Relaxed structures from a DFT study of the reaction O-H* + ZrCl4 → O-ZrCl3* + HCl (first ligand exchange) on hydroxylated wurtzite ZnO(0001), with 5.6 bridging OH per nm²

They can include metastable forms and reference structures, such as a clean host or a free molecule. Learned potentials proposed many of the starting structures, and made any amorphous part.

A slab (Cl4H12O54Zn48Zr), relaxed in r2SCAN+rVV10 with the first 54 atoms held:
119
Lattice="11.174 0 0 -5.587 9.677 0 0 0 27.5" pbc="T T F"
H 0.863 1.576 6
H 6.45 1.576 6
H 0.863 4.802 6
H 6.45 4.801 6
H 0.863 8.027 6
H 6.45 8.027 6
O 0.86 1.577 6.964
O 6.447 1.577 6.964
O 3.672 3.197 6.997
O 9.259 3.197 6.997
O 0.86 4.803 6.964
O 6.447 4.803 6.964
O -1.915 6.423 6.997
O 3.672 6.423 6.997
O 0.86 8.028 6.964
O 6.447 8.029 6.964
O -1.915 9.648 6.997
O 3.672 9.649 6.997
Zn 4.475 1.585 7.592
Zn 10.062 1.585 7.592
Zn 1.898 3.19 7.625
Zn 7.486 3.19 7.625
Zn -1.112 4.81 7.592
Zn 4.475 4.81 7.592
Zn -3.689 6.416 7.625
Zn 1.899 6.416 7.625
Zn -1.112 8.036 7.592
Zn 4.475 8.036 7.592
Zn -3.689 9.642 7.625
Zn 1.898 9.642 7.625
O 4.606 1.587 9.586
O 10.193 1.587 9.586
O 1.751 3.179 9.559
O 7.339 3.179 9.559
O -0.981 4.812 9.586
O 4.606 4.812 9.586
O 1.752 6.405 9.559
O 7.339 6.405 9.559
O -0.981 8.038 9.586
O 4.606 8.038 9.586
O -3.836 9.63 9.559
O 1.751 9.63 9.559
Zn 3.638 3.2 10.166
Zn 9.225 3.2 10.166
Zn -1.949 6.425 10.166
Zn 3.638 6.425 10.166
Zn -1.949 9.651 10.166
Zn 3.638 9.651 10.166
Zn 0.864 1.565 10.272
Zn 6.451 1.565 10.272
Zn 0.864 4.791 10.272
Zn 6.451 4.79 10.272
Zn 0.864 8.016 10.272
Zn 6.451 8.016 10.272
O 3.594 3.163 12.144
O 9.205 3.219 12.129
O -1.999 6.381 12.127
O 3.59 6.427 12.134
O -1.98 9.623 12.125
O 3.594 9.671 12.14
O 0.893 1.548 12.239
O 6.451 1.584 12.232
O 0.919 4.798 12.244
O 6.41 4.816 12.198
O 6.446 8.027 12.213
O 0.904 8.056 12.231
Zn 4.544 1.555 12.745
Zn 10.153 1.6 12.71
Zn -0.989 4.812 12.748
Zn 4.52 4.801 12.737
Zn -1.024 8 12.666
Zn 4.545 8.041 12.718
Zn 7.365 3.232 12.847
Zn 1.792 3.161 12.95
Zn 1.792 6.438 12.944
Zn 7.342 6.405 12.901
Zn -3.779 9.595 12.926
Zn 1.795 9.675 12.944
O -1.007 7.903 14.577
O 4.484 8.082 14.647
O 4.526 1.472 14.696
O 10.156 1.666 14.65
O -0.904 4.808 14.696
O 4.415 4.781 14.663
O 7.357 3.315 14.799
O 7.306 6.386 14.854
O -3.728 9.509 14.919
O 7.39 0.1 14.991
O 1.784 3.074 14.98
O 1.78 6.515 14.958
Zn 9.232 3.259 15.293
Zn -1.98 6.354 15.27
Zn 9.326 0.044 15.365
Zn 0.78 1.419 15.428
Zn 6.342 1.75 15.414
Zn 3.712 3.123 15.405
Zn 3.694 6.446 15.399
Zn -1.826 9.488 15.391
Zn 0.864 4.8 15.515
Zn 0.744 8.13 15.457
Zn 6.216 4.836 15.603
Zn 6.257 7.978 15.574
O 10.936 0.106 16.684
O 5.368 3.121 16.656
O 5.289 6.457 16.674
O -0.512 8.92 16.858
O -1.632 3.43 17.209
O -1.571 6.382 17.187
H -1.185 7.272 17.348
H 10.918 0.141 17.646
H 5.422 3.186 17.617
H 5.308 6.385 17.635
H -1.427 2.603 17.663
H -0.277 9.382 17.668
Cl 1.168 4.87 17.769
Zr -1.458 4.959 18.693
Cl 7.296 4.954 18.94
Cl -0.866 3.061 20.092
Cl -0.775 6.676 20.208

A slab (Cl4H12O54Zn48Zr), relaxed in r2SCAN+rVV10 with the first 54 atoms held:
119
Lattice="11.174 0 0 -5.587 9.677 0 0 0 27.5" pbc="T T F"
H 0.863 1.576 6
H 6.45 1.576 6
H 0.863 4.802 6
H 6.45 4.801 6
H 0.863 8.027 6
H 6.45 8.027 6
O 0.86 1.577 6.964
O 6.447 1.577 6.964
O 3.672 3.197 6.997
O 9.259 3.197 6.997
O 0.86 4.803 6.964
O 6.447 4.803 6.964
O -1.915 6.423 6.997
O 3.672 6.423 6.997
O 0.86 8.028 6.964
O 6.447 8.029 6.964
O -1.915 9.648 6.997
O 3.672 9.649 6.997
Zn 4.475 1.585 7.592
Zn 10.062 1.585 7.592
Zn 1.898 3.19 7.625
Zn 7.486 3.19 7.625
Zn -1.112 4.81 7.592
Zn 4.475 4.81 7.592
Zn -3.689 6.416 7.625
Zn 1.899 6.416 7.625
Zn -1.112 8.036 7.592
Zn 4.475 8.036 7.592
Zn -3.689 9.642 7.625
Zn 1.898 9.642 7.625
O 4.606 1.587 9.586
O 10.193 1.587 9.586
O 1.751 3.179 9.559
O 7.339 3.179 9.559
O -0.981 4.812 9.586
O 4.606 4.812 9.586
O 1.752 6.405 9.559
O 7.339 6.405 9.559
O -0.981 8.038 9.586
O 4.606 8.038 9.586
O -3.836 9.63 9.559
O 1.751 9.63 9.559
Zn 3.638 3.2 10.166
Zn 9.225 3.2 10.166
Zn -1.949 6.425 10.166
Zn 3.638 6.425 10.166
Zn -1.949 9.651 10.166
Zn 3.638 9.651 10.166
Zn 0.864 1.565 10.272
Zn 6.451 1.565 10.272
Zn 0.864 4.791 10.272
Zn 6.451 4.79 10.272
Zn 0.864 8.016 10.272
Zn 6.451 8.016 10.272
O 3.595 3.199 12.119
O 9.169 3.232 12.137
O -1.961 6.408 12.142
O 3.586 6.453 12.13
O -1.984 9.61 12.139
O 3.607 9.668 12.124
O 0.894 1.53 12.229
O 6.455 1.579 12.207
O 6.429 4.797 12.21
O 6.459 7.999 12.236
O 0.895 8.051 12.229
O 0.885 4.792 12.254
Zn 4.551 1.575 12.688
Zn 10.141 1.612 12.676
Zn 4.528 4.828 12.714
Zn -1.002 8.016 12.748
Zn 4.545 8.055 12.728
Zn -1.02 4.806 12.781
Zn 1.797 3.151 12.901
Zn 7.336 3.192 12.917
Zn 1.787 6.438 12.939
Zn 7.387 6.37 12.89
Zn -3.784 9.591 12.928
Zn 1.8 9.676 12.929
O 4.477 1.575 14.6
O 10.158 1.712 14.596
O 4.419 4.874 14.632
O -0.965 7.973 14.692
O 4.538 8.137 14.672
O -0.989 4.807 14.755
O 7.44 0.104 14.899
O 1.792 3.057 14.909
O 7.282 3.22 14.883
O 7.414 6.308 14.867
O 1.767 6.472 14.94
O -3.772 9.499 14.974
Zn 9.16 3.234 15.309
Zn 9.325 0.095 15.372
Zn 0.75 1.446 15.412
Zn 3.704 3.202 15.351
Zn 0.874 4.754 15.377
Zn -1.886 6.413 15.39
Zn 3.688 6.515 15.415
Zn 6.339 7.868 15.417
Zn -1.841 9.611 15.358
Zn 6.222 1.646 15.597
Zn 6.192 4.801 15.582
Zn 0.814 8.219 15.553
O 5.293 0.088 16.649
O 5.251 3.257 16.68
O 5.36 6.512 16.654
O 10.67 0.603 16.844
H 9.946 2.063 17.329
O -1.607 2.982 17.283
O 0.7 4.404 17.302
H -0.832 3.565 17.46
H 10.905 0.033 17.583
H 5.061 3.354 17.62
H 5.211 6.465 17.606
H -0.33 9.629 17.6
Cl -1.301 6.748 17.681
Cl 2.049 7.909 17.725
Zr 1.048 5.715 18.541
Cl 3.349 5.049 18.996
Cl 0.043 5.205 20.616

A slab (Cl4H12O54Zn48Zr), relaxed in r2SCAN+rVV10 with the first 54 atoms held:
119
Lattice="11.174 0 0 -5.587 9.677 0 0 0 27.5" pbc="T T F"
H 0.863 1.576 6
H 6.45 1.576 6
H 0.863 4.802 6
H 6.45 4.802 6
H 0.863 8.027 6
H 6.45 8.027 6
O 0.86 1.577 6.964
O 6.447 1.577 6.964
O 3.672 3.197 6.997
O 9.259 3.197 6.997
O 0.86 4.803 6.964
O 6.447 4.803 6.964
O -1.915 6.423 6.997
O 3.672 6.423 6.997
O 0.86 8.028 6.964
O 6.447 8.029 6.964
O -1.915 9.648 6.997
O 3.672 9.648 6.997
Zn 4.475 1.585 7.592
Zn 10.062 1.585 7.592
Zn 1.898 3.19 7.626
Zn 7.486 3.19 7.626
Zn -1.112 4.81 7.592
Zn 4.475 4.81 7.592
Zn -3.688 6.416 7.626
Zn 1.898 6.416 7.626
Zn -1.112 8.036 7.592
Zn 4.475 8.036 7.592
Zn -3.688 9.642 7.626
Zn 1.898 9.642 7.626
O 4.606 1.587 9.586
O 10.193 1.587 9.586
O 1.752 3.179 9.559
O 7.339 3.179 9.559
O -0.981 4.812 9.586
O 4.606 4.812 9.586
O 1.752 6.405 9.559
O 7.339 6.405 9.559
O -0.981 8.038 9.586
O 4.606 8.038 9.586
O -3.836 9.63 9.559
O 1.752 9.63 9.559
Zn 3.638 3.2 10.166
Zn 9.225 3.2 10.166
Zn -1.949 6.425 10.166
Zn 3.638 6.425 10.166
Zn -1.949 9.651 10.166
Zn 3.638 9.651 10.166
Zn 0.864 1.565 10.272
Zn 6.451 1.565 10.272
Zn 0.864 4.791 10.272
Zn 6.451 4.79 10.272
Zn 0.864 8.016 10.272
Zn 6.451 8.016 10.272
O 3.594 3.165 12.14
O 9.194 3.213 12.125
O 3.59 6.409 12.134
O -1.997 6.456 12.126
O -1.969 9.617 12.128
O 3.594 9.674 12.144
O 0.864 1.567 12.231
O 6.479 1.601 12.239
O 0.905 4.771 12.231
O 6.445 4.799 12.213
O 0.918 8.029 12.244
O 6.409 8.01 12.198
Zn 4.566 1.558 12.711
Zn 10.132 1.606 12.746
Zn -1.022 4.837 12.665
Zn 4.544 4.795 12.718
Zn -0.99 8.025 12.75
Zn 4.52 8.036 12.736
Zn -3.809 9.594 12.845
Zn 1.796 3.152 12.945
Zn 7.395 3.232 12.926
Zn 1.793 6.39 12.944
Zn 7.343 6.421 12.898
Zn 1.793 9.666 12.95
O 4.484 4.749 14.648
O -1.006 4.932 14.576
O 4.567 1.487 14.652
O 10.114 1.686 14.697
O -0.905 8.026 14.698
O 4.412 8.052 14.663
O 7.306 6.445 14.849
O -3.819 9.514 14.796
O 7.446 3.322 14.918
O 7.371 0.081 14.979
O 1.802 3.054 14.992
O 1.78 6.316 14.96
Zn -1.98 6.481 15.27
Zn -1.944 9.573 15.298
Zn 9.299 0.035 15.403
Zn 0.756 1.402 15.414
Zn 6.366 1.737 15.429
Zn 3.739 3.11 15.366
Zn -1.826 3.348 15.391
Zn 3.695 6.386 15.398
Zn 0.743 4.701 15.458
Zn 0.866 8.032 15.514
Zn 6.259 4.855 15.573
Zn 6.216 7.995 15.596
O 10.957 0.033 16.656
O 5.349 3.046 16.685
O 5.293 6.377 16.671
O -0.516 3.919 16.859
O -1.601 6.443 17.193
O -1.687 9.393 17.22
H -1.204 5.557 17.351
H 5.333 3.004 17.647
H 5.317 6.452 17.632
H 5.424 9.644 17.616
H 4.105 0.538 17.682
H -0.28 3.453 17.667
Cl 1.134 7.971 17.769
Zr -1.493 7.862 18.702
Cl -3.908 7.85 18.975
Cl 4.691 0.088 20.093
Cl -0.786 6.147 20.209

A slab (Cl3H11O54Zn48Zr), relaxed in r2SCAN+rVV10 with the first 54 atoms held:
117
Lattice="11.174 0 0 -5.587 9.677 0 0 0 27.5" pbc="T T F"
H 0.863 1.576 6
H 6.45 1.576 6
H 0.863 4.802 6
H 6.45 4.801 6
H 0.863 8.027 6
H 6.45 8.027 6
O 0.86 1.577 6.964
O 6.447 1.577 6.964
O 3.672 3.197 6.997
O 9.259 3.197 6.997
O 0.86 4.803 6.964
O 6.447 4.803 6.964
O -1.915 6.423 6.997
O 3.672 6.423 6.997
O 0.86 8.028 6.964
O 6.447 8.029 6.964
O -1.915 9.648 6.997
O 3.672 9.649 6.997
Zn 4.475 1.585 7.592
Zn 10.062 1.585 7.592
Zn 1.898 3.19 7.625
Zn 7.486 3.19 7.625
Zn -1.112 4.81 7.592
Zn 4.475 4.81 7.592
Zn -3.689 6.416 7.625
Zn 1.899 6.416 7.625
Zn -1.112 8.036 7.592
Zn 4.475 8.036 7.592
Zn -3.689 9.642 7.625
Zn 1.898 9.642 7.625
O 4.606 1.587 9.586
O 10.193 1.587 9.586
O 1.751 3.179 9.559
O 7.339 3.179 9.559
O -0.981 4.812 9.586
O 4.606 4.812 9.586
O 1.752 6.405 9.559
O 7.339 6.405 9.559
O -0.981 8.038 9.586
O 4.606 8.038 9.586
O -3.836 9.63 9.559
O 1.751 9.63 9.559
Zn 3.638 3.2 10.166
Zn 9.225 3.2 10.166
Zn -1.949 6.425 10.166
Zn 3.638 6.425 10.166
Zn -1.949 9.651 10.166
Zn 3.638 9.651 10.166
Zn 0.864 1.565 10.272
Zn 6.451 1.565 10.272
Zn 0.864 4.791 10.272
Zn 6.451 4.79 10.272
Zn 0.864 8.016 10.272
Zn 6.451 8.016 10.272
O 3.619 3.156 12.135
O 9.182 3.233 12.149
O 3.605 6.379 12.141
O -1.966 6.459 12.131
O 3.614 9.643 12.121
O 0.842 1.553 12.197
O 6.488 1.603 12.235
O 0.858 4.782 12.227
O 6.459 4.81 12.236
O 0.893 8.002 12.241
O 6.434 8.042 12.199
O -1.969 9.648 12.15
Zn 10.124 1.597 12.721
Zn 4.553 4.769 12.743
Zn 4.542 8.018 12.72
Zn 4.588 1.562 12.777
Zn 1.781 3.143 12.847
Zn -1.043 4.845 12.753
Zn -1.012 8.05 12.789
Zn 1.797 6.373 12.921
Zn 7.379 6.455 12.857
Zn -3.812 9.638 12.9
Zn 1.804 9.642 12.876
Zn 7.381 3.217 12.955
O 10.045 1.638 14.647
O 4.463 7.976 14.646
O 4.669 1.548 14.729
O 4.547 4.673 14.7
O -1.066 4.952 14.707
O -0.955 8.076 14.744
O 1.766 3.058 14.801
O 7.368 6.541 14.812
O -3.855 9.64 14.846
O 1.816 6.248 14.937
O 1.844 9.654 14.85
O 7.383 3.311 14.999
Zn 3.631 3.09 15.339
Zn -1.854 3.281 15.399
Zn 0.757 4.637 15.407
Zn 6.364 4.97 15.407
Zn 3.732 6.333 15.385
Zn -1.948 6.539 15.416
Zn 0.919 7.977 15.421
Zn 3.723 9.644 15.361
Zn -1.974 9.653 15.376
Zn 6.471 1.58 15.491
Zn 0.656 1.535 15.559
Zn 6.25 8.066 15.56
O -0.212 3.282 16.659
O 5.371 6.315 16.664
O 5.303 9.638 16.667
O 3.753 0.23 17.278
O 3.541 2.737 17.327
O 0.848 8.024 17.305
H 3.598 1.692 17.388
H -0.264 3.404 17.612
H 5.363 6.292 17.626
H 5.207 9.648 17.624
Cl -2.042 6.722 17.748
Cl 6.56 1.505 17.811
H 4.319 3.026 17.82
Zr -0.52 8.872 18.246
Cl -0.42 8.934 20.644

A slab (Cl3H11O54Zn48Zr), relaxed in r2SCAN+rVV10 with the first 54 atoms held:
117
Lattice="11.174 0 0 -5.587 9.677 0 0 0 27.5" pbc="T T F"
H 0.863 1.576 6
H 6.45 1.576 6
H 0.863 4.802 6
H 6.45 4.801 6
H 0.863 8.027 6
H 6.45 8.027 6
O 0.86 1.577 6.964
O 6.447 1.577 6.964
O 3.672 3.197 6.997
O 9.259 3.197 6.997
O 0.86 4.803 6.964
O 6.447 4.803 6.964
O -1.915 6.423 6.997
O 3.672 6.423 6.997
O 0.86 8.028 6.964
O 6.447 8.029 6.964
O -1.915 9.648 6.997
O 3.672 9.649 6.997
Zn 4.475 1.585 7.592
Zn 10.062 1.585 7.592
Zn 1.898 3.19 7.625
Zn 7.486 3.19 7.625
Zn -1.112 4.81 7.592
Zn 4.475 4.81 7.592
Zn -3.689 6.416 7.625
Zn 1.899 6.416 7.625
Zn -1.112 8.036 7.592
Zn 4.475 8.036 7.592
Zn -3.689 9.642 7.625
Zn 1.898 9.642 7.625
O 4.606 1.587 9.586
O 10.193 1.587 9.586
O 1.751 3.179 9.559
O 7.339 3.179 9.559
O -0.981 4.812 9.586
O 4.606 4.812 9.586
O 1.752 6.405 9.559
O 7.339 6.405 9.559
O -0.981 8.038 9.586
O 4.606 8.038 9.586
O -3.836 9.63 9.559
O 1.751 9.63 9.559
Zn 3.638 3.2 10.166
Zn 9.225 3.2 10.166
Zn -1.949 6.425 10.166
Zn 3.638 6.425 10.166
Zn -1.949 9.651 10.166
Zn 3.638 9.651 10.166
Zn 0.864 1.565 10.272
Zn 6.451 1.565 10.272
Zn 0.864 4.791 10.272
Zn 6.451 4.79 10.272
Zn 0.864 8.016 10.272
Zn 6.451 8.016 10.272
O 3.616 3.154 12.138
O 9.181 3.232 12.149
O 3.611 6.381 12.139
O -1.97 6.463 12.129
O 3.616 9.644 12.12
O 0.842 1.546 12.2
O 6.486 1.605 12.236
O 0.855 4.781 12.225
O 6.459 4.808 12.235
O 0.892 8.001 12.238
O 6.437 8.042 12.2
O -1.964 9.652 12.152
Zn 10.123 1.597 12.723
Zn -1.049 4.849 12.747
Zn 4.554 4.768 12.744
Zn 4.545 8.02 12.723
Zn 4.59 1.565 12.789
Zn 1.776 3.142 12.843
Zn -1.012 8.05 12.789
Zn 1.801 6.371 12.909
Zn 7.377 6.453 12.861
Zn -3.804 9.633 12.903
Zn 1.803 9.642 12.87
Zn 7.381 3.218 12.959
O 4.466 7.983 14.65
O 4.674 1.559 14.745
O 10.046 1.644 14.653
O 4.539 4.667 14.699
O -1.077 4.964 14.698
O -0.95 8.077 14.742
O 1.738 3.061 14.801
O 7.365 6.535 14.813
O 1.843 9.646 14.839
O 1.826 6.243 14.918
O -3.834 9.63 14.854
O 7.385 3.311 15.002
Zn 3.613 3.091 15.333
Zn -1.849 3.291 15.398
Zn 0.742 4.657 15.393
Zn 6.356 4.963 15.418
Zn 3.737 6.335 15.381
Zn -1.954 6.549 15.426
Zn 0.925 7.969 15.407
Zn 3.718 9.648 15.364
Zn -1.956 9.652 15.397
Zn 0.66 1.519 15.532
Zn 6.48 1.58 15.497
Zn 6.253 8.06 15.568
O -0.212 3.331 16.686
O 5.373 6.324 16.658
O 5.312 9.654 16.663
O 3.856 0.238 17.29
O 3.534 2.703 17.306
O 0.893 7.927 17.294
H 3.668 1.654 17.401
H -0.371 3.528 17.615
H 5.346 6.245 17.617
H 5.205 9.67 17.619
Cl -2.028 6.752 17.744
Cl 6.727 1.388 17.795
H 2.732 2.936 17.784
Zr -0.402 8.874 18.244
Cl -0.333 8.843 20.643

A slab (Cl3H11O54Zn48Zr), relaxed in r2SCAN+rVV10 with the first 54 atoms held:
117
Lattice="11.174 0 0 -5.587 9.677 0 0 0 27.5" pbc="T T F"
H 0.863 1.576 6
H 6.45 1.576 6
H 0.863 4.802 6
H 6.45 4.801 6
H 0.863 8.027 6
H 6.45 8.027 6
O 0.86 1.577 6.964
O 6.447 1.577 6.964
O 3.672 3.197 6.997
O 9.259 3.197 6.997
O 0.86 4.803 6.964
O 6.447 4.803 6.964
O -1.915 6.423 6.997
O 3.672 6.423 6.997
O 0.86 8.028 6.964
O 6.447 8.029 6.964
O -1.915 9.648 6.997
O 3.672 9.649 6.997
Zn 4.475 1.585 7.592
Zn 10.062 1.585 7.592
Zn 1.898 3.19 7.625
Zn 7.486 3.19 7.625
Zn -1.112 4.81 7.592
Zn 4.475 4.81 7.592
Zn -3.689 6.416 7.625
Zn 1.899 6.416 7.625
Zn -1.112 8.036 7.592
Zn 4.475 8.036 7.592
Zn -3.689 9.642 7.625
Zn 1.898 9.642 7.625
O 4.606 1.587 9.586
O 10.193 1.587 9.586
O 1.751 3.179 9.559
O 7.339 3.179 9.559
O -0.981 4.812 9.586
O 4.606 4.812 9.586
O 1.752 6.405 9.559
O 7.339 6.405 9.559
O -0.981 8.038 9.586
O 4.606 8.038 9.586
O -3.836 9.63 9.559
O 1.751 9.63 9.559
Zn 3.638 3.2 10.166
Zn 9.225 3.2 10.166
Zn -1.949 6.425 10.166
Zn 3.638 6.425 10.166
Zn -1.949 9.651 10.166
Zn 3.638 9.651 10.166
Zn 0.864 1.565 10.272
Zn 6.451 1.565 10.272
Zn 0.864 4.791 10.272
Zn 6.451 4.79 10.272
Zn 0.864 8.016 10.272
Zn 6.451 8.016 10.272
O 3.612 3.158 12.127
O 3.611 6.399 12.126
O -1.969 6.457 12.136
O -1.981 9.635 12.146
O 3.598 9.656 12.124
O 0.851 1.552 12.211
O 6.494 1.608 12.225
O 9.177 3.232 12.155
O 0.857 4.76 12.229
O 6.475 4.798 12.228
O 0.892 8.012 12.243
O 6.43 8.043 12.205
Zn 4.591 1.559 12.738
Zn 10.125 1.598 12.721
Zn 4.561 4.779 12.698
Zn 4.535 8.038 12.724
Zn -1.046 4.841 12.752
Zn -1.012 8.049 12.786
Zn 1.795 3.136 12.883
Zn 1.798 6.365 12.875
Zn 7.368 6.447 12.86
Zn -3.813 9.631 12.917
Zn 1.792 9.662 12.91
Zn 7.377 3.206 12.982
O 4.548 4.725 14.63
O 4.662 1.508 14.664
O 10.061 1.647 14.651
O -1.064 4.953 14.713
O 4.441 8.022 14.652
O 7.344 6.52 14.816
O -0.949 8.062 14.752
O 7.382 0.002 14.886
O 1.814 3.054 14.86
O 1.823 6.23 14.871
O -3.834 9.62 14.884
O 7.381 3.296 15.037
Zn 3.696 3.112 15.337
Zn 3.727 6.351 15.34
Zn -1.95 9.656 15.344
Zn 9.27 0.003 15.389
Zn -1.854 3.281 15.403
Zn 0.765 4.647 15.407
Zn 6.326 4.94 15.428
Zn -1.972 6.534 15.387
Zn 0.946 7.956 15.351
Zn 0.662 1.527 15.559
Zn 6.379 1.651 15.633
Zn 6.226 8.054 15.57
O -0.212 3.308 16.673
O 5.345 6.335 16.657
O 5.294 9.661 16.677
O 4.75 2.782 16.942
O 0.9 7.596 17.245
O 4.113 0.286 17.264
H 4.32 1.276 17.297
H 10.767 0.015 17.632
H -0.289 3.446 17.622
H 5.307 6.335 17.618
H 4.828 3.352 17.711
Cl -2.158 6.94 17.718
Cl 7.095 0.947 17.882
Zr -0.212 8.67 18.232
Cl -0.038 8.427 20.598

A slab (Cl3H11O54Zn48Zr), relaxed in r2SCAN+rVV10 with the first 54 atoms held:
117
Lattice="11.174 0 0 -5.587 9.677 0 0 0 27.5" pbc="T T F"
H 0.863 1.576 6
H 6.45 1.576 6
H 0.863 4.802 6
H 6.45 4.802 6
H 0.863 8.027 6
H 6.45 8.027 6
O 0.86 1.577 6.964
O 6.447 1.577 6.964
O 3.672 3.197 6.997
O 9.259 3.197 6.997
O 0.86 4.803 6.964
O 6.447 4.803 6.964
O -1.915 6.423 6.997
O 3.672 6.423 6.997
O 0.86 8.028 6.964
O 6.447 8.029 6.964
O -1.915 9.648 6.997
O 3.672 9.648 6.997
Zn 4.475 1.585 7.592
Zn 10.062 1.585 7.592
Zn 1.898 3.19 7.626
Zn 7.486 3.19 7.626
Zn -1.112 4.81 7.592
Zn 4.475 4.81 7.592
Zn -3.688 6.416 7.626
Zn 1.898 6.416 7.626
Zn -1.112 8.036 7.592
Zn 4.475 8.036 7.592
Zn -3.688 9.642 7.626
Zn 1.898 9.642 7.626
O 4.606 1.587 9.586
O 10.193 1.587 9.586
O 1.752 3.179 9.559
O 7.339 3.179 9.559
O -0.981 4.812 9.586
O 4.606 4.812 9.586
O 1.752 6.405 9.559
O 7.339 6.405 9.559
O -0.981 8.038 9.586
O 4.606 8.038 9.586
O -3.836 9.63 9.559
O 1.752 9.63 9.559
Zn 3.638 3.2 10.166
Zn 9.225 3.2 10.166
Zn -1.949 6.425 10.166
Zn 3.638 6.425 10.166
Zn -1.949 9.651 10.166
Zn 3.638 9.651 10.166
Zn 0.864 1.565 10.272
Zn 6.451 1.565 10.272
Zn 0.864 4.791 10.272
Zn 6.451 4.79 10.272
Zn 0.864 8.016 10.272
Zn 6.451 8.016 10.272
O 3.591 3.187 12.131
O 9.175 3.235 12.131
O -1.968 6.387 12.126
O 3.592 6.446 12.143
O -1.992 9.618 12.134
O 3.611 9.668 12.125
O 0.901 1.542 12.232
O 6.45 1.578 12.212
O 6.414 4.783 12.199
O 6.457 8.011 12.231
O 0.896 8.053 12.235
O 0.904 4.805 12.253
Zn 4.548 1.57 12.711
Zn 10.147 1.617 12.667
Zn 4.527 4.813 12.736
Zn -1.022 8.007 12.697
Zn 4.548 8.056 12.734
Zn -1.004 4.804 12.783
Zn 7.395 0.007 12.923
Zn 1.791 3.163 12.928
Zn 7.343 3.196 12.914
Zn 1.791 6.441 12.945
Zn 7.374 6.363 12.858
Zn -3.788 9.599 12.939
O 4.482 1.524 14.634
O 10.168 1.714 14.583
O -1.015 7.939 14.628
O -0.933 4.802 14.739
O 4.415 4.833 14.66
O 4.533 8.139 14.682
O 7.365 6.282 14.807
O 7.451 0.093 14.911
O 1.777 3.09 14.945
O 7.304 3.212 14.868
O 1.782 6.529 14.983
O -3.779 9.502 14.985
Zn 9.187 3.24 15.301
Zn 9.35 0.117 15.372
Zn 0.751 1.464 15.437
Zn 3.693 3.16 15.375
Zn -1.943 6.391 15.369
Zn 3.713 6.493 15.394
Zn 6.35 7.849 15.404
Zn 0.767 8.19 15.423
Zn -1.838 9.555 15.359
Zn 0.872 4.805 15.476
Zn 6.249 1.623 15.587
Zn 6.215 4.772 15.619
O 5.347 6.521 16.648
O 5.258 3.147 16.663
O -0.218 9.539 16.657
O 10.671 0.678 16.862
O -1.641 3.133 17.265
O -1.636 6.368 17.257
H -1.193 2.264 17.381
H 10.953 0.11 17.586
H 5.287 3.237 17.621
H 5.454 6.402 17.6
H -0.319 9.371 17.599
Cl 1.076 4.65 17.762
Zr -1.565 4.888 18.351
Cl 7.163 4.724 18.702
Cl -0.895 5.363 20.594

A slab (Cl3H11O54Zn48Zr), relaxed in r2SCAN+rVV10 with the first 54 atoms held:
117
Lattice="11.174 0 0 -5.587 9.677 0 0 0 27.5" pbc="T T F"
H 0.863 1.576 6
H 6.45 1.576 6
H 0.863 4.802 6
H 6.45 4.801 6
H 0.863 8.027 6
H 6.45 8.027 6
O 0.86 1.577 6.964
O 6.447 1.577 6.964
O 3.672 3.197 6.997
O 9.259 3.197 6.997
O 0.86 4.803 6.964
O 6.447 4.803 6.964
O -1.915 6.423 6.997
O 3.672 6.423 6.997
O 0.86 8.028 6.964
O 6.447 8.029 6.964
O -1.915 9.648 6.997
O 3.672 9.649 6.997
Zn 4.475 1.585 7.592
Zn 10.062 1.585 7.592
Zn 1.898 3.19 7.625
Zn 7.486 3.19 7.625
Zn -1.112 4.81 7.592
Zn 4.475 4.81 7.592
Zn -3.689 6.416 7.625
Zn 1.899 6.416 7.625
Zn -1.112 8.036 7.592
Zn 4.475 8.036 7.592
Zn -3.689 9.642 7.625
Zn 1.898 9.642 7.625
O 4.606 1.587 9.586
O 10.193 1.587 9.586
O 1.751 3.179 9.559
O 7.339 3.179 9.559
O -0.981 4.812 9.586
O 4.606 4.812 9.586
O 1.752 6.405 9.559
O 7.339 6.405 9.559
O -0.981 8.038 9.586
O 4.606 8.038 9.586
O -3.836 9.63 9.559
O 1.751 9.63 9.559
Zn 3.638 3.2 10.166
Zn 9.225 3.2 10.166
Zn -1.949 6.425 10.166
Zn 3.638 6.425 10.166
Zn -1.949 9.651 10.166
Zn 3.638 9.651 10.166
Zn 0.864 1.565 10.272
Zn 6.451 1.565 10.272
Zn 0.864 4.791 10.272
Zn 6.451 4.79 10.272
Zn 0.864 8.016 10.272
Zn 6.451 8.016 10.272
O 3.604 3.144 12.142
O 9.202 3.231 12.129
O 3.589 6.394 12.124
O 3.607 9.658 12.113
O 0.893 1.584 12.216
O 6.452 1.622 12.231
O 0.896 4.776 12.231
O 6.449 4.803 12.204
O -1.975 6.436 12.152
O 6.432 8.049 12.201
O -1.985 9.597 12.157
O 0.874 8.029 12.26
Zn 10.158 1.601 12.678
Zn -1.004 4.827 12.748
Zn 4.548 4.777 12.704
Zn 4.534 8.021 12.694
Zn 4.547 1.534 12.751
Zn -1.026 8.019 12.831
Zn 7.385 0.008 12.854
Zn 7.397 3.235 12.917
Zn 1.791 6.386 12.925
Zn 7.341 6.432 12.859
Zn -3.822 9.638 12.926
Zn 1.803 3.17 12.967
O 10.118 1.617 14.594
O 4.511 4.724 14.628
O 4.423 8.005 14.613
O 4.561 1.41 14.709
O -0.97 4.889 14.691
O 7.41 0.105 14.843
O 7.255 6.456 14.801
O -0.967 7.983 14.834
O 7.451 3.309 14.908
O 1.789 6.378 14.935
O -3.878 9.616 14.894
O 1.855 3.125 14.966
Zn 9.323 0.002 15.304
Zn -2.056 6.366 15.316
Zn 0.931 8.089 15.327
Zn 6.377 1.714 15.433
Zn 3.759 3.09 15.366
Zn -1.828 3.244 15.355
Zn 3.705 6.349 15.351
Zn -2.001 9.565 15.417
Zn 6.195 8.006 15.537
Zn 0.668 1.546 15.585
Zn 0.771 4.7 15.619
Zn 6.271 4.85 15.57
O -0.293 3.103 16.675
O 5.38 3.079 16.665
O 5.282 6.369 16.673
O 5.283 9.603 16.69
O -2.207 6.306 17.257
O -2.16 9.184 17.416
Cl 0.834 9.098 17.55
H 5.309 2.937 17.614
H -0.351 3.288 17.617
H 5.194 6.343 17.63
H -3.11 9.166 17.587
H 5.077 9.607 17.629
Cl 0.838 5.807 17.894
Zr -1.13 7.48 18.15
Cl -1.748 7.431 20.436
